Relaxed crystal structures

NbMnB3 (Cmcm), no spin, relaxed in r2SCAN:
{"group": "Cmcm", "cell": {"a": 3.261, "b": 17.974, "c": 2.99}, "sites": [["Nb", "4c", 0, 0.0763, 0.25], ["Mn", "4c", 0, 0.7974, 0.25], ["B", "4c", 0, 0.3708, 0.25], ["B", "4c", 0, 0.4749, 0.25], ["B", "4c", 0, 0.6821, 0.25]]}

NbMnB3 (Cmcm), relaxed in PBEsol:
{"group": "Cmcm", "cell": {"a": 3.169, "b": 18.116, "c": 3.043}, "sites": [["Nb", "4c", 0, 0.0753, 0.25], ["Mn", "4c", 0, 0.7952, 0.25], ["B", "4c", 0, 0.3731, 0.25], ["B", "4c", 0, 0.475, 0.25], ["B", "4c", 0, 0.6796, 0.25]]}
